Relaxed surfaces of Sb2Te (P-3m1)

Miller indices refer to the conventional cell with roughly a = 4.3 Å, c = 23.5 Å. A slab's termination, or an adsorbate's site, needn't be the most stable one. Unless it was free, the lattice is the bulk crystal's, which may come from another functional.

A (0001) slab (8 Sb and 4 Te atoms), relaxed in r2SCAN+rVV10 with the first 6 atoms held:
12
Lattice="4.2193 0 0 -2.1096 3.654 0 0 0 36.2782" pbc="T T F"
Sb 2.11 1.218 13.314
Sb 0 2.436 14.89
Te 0 0 17.384
Sb 2.11 1.218 19.216
Te 0 2.436 21.064
Sb 0 0 23.502
Te 2.11 1.218 7.283
Sb 0 2.436 9.054
Te 0 0 10.927
Sb 2.11 1.218 25.077
Sb 0 2.436 27.507
Sb 0 0 29.072

A (10-14) slab (32 Sb and 16 Te atoms), relaxed in r2SCAN+rVV10 with the first 24 atoms held:
48
Lattice="4.2193 0 0 0 28.4736 0 0 0 23.9301" pbc="T T F"
Sb 2.11 0.543 10.276
Te 0 7.668 10.28
Sb 0 12.412 10.279
Te 2.11 19.586 10.312
Sb 2.11 24.285 10.284
Sb 2.11 5.472 10.385
Sb 0 17.375 10.409
Te 0 3.26 10.482
Sb 2.11 10.435 10.515
Te 2.11 15.178 10.514
Sb 0 22.304 10.518
Sb 0 27.035 10.51
Te 2.11 5.793 13.416
Sb 2.11 10.536 13.415
Te 0 17.711 13.448
Sb 0 22.41 13.42
Sb 0 27.141 13.412
Sb 0 3.596 13.521
Sb 2.11 15.499 13.545
Te 2.11 1.385 13.618
Te 0 13.302 13.65
Sb 2.11 25.159 13.646
Sb 0 8.559 13.651
Sb 2.11 20.428 13.654
Sb 2.11 0.818 7.442
Sb 0 7.746 7.447
Sb 2.11 24.607 7.439
Te 2.11 5.441 7.49
Sb 0 12.719 7.471
Te 0 17.362 7.519
Sb 2.11 19.679 7.465
Te 0 21.792 7.498
Sb 0 2.798 7.596
Te 2.11 9.873 7.559
Sb 2.11 14.706 7.64
Sb 0 26.544 7.588
Sb 2.11 6.265 16.29
Sb 0 18.173 16.334
Sb 0 22.901 16.342
Te 0 3.609 16.411
Te 2.11 11.098 16.371
Te 2.11 15.53 16.44
Te 0 27.652 16.432
Sb 2.11 1.292 16.466
Sb 0 8.252 16.46
Sb 0 13.225 16.483
Sb 2.11 20.153 16.488
Sb 2.11 24.837 16.491
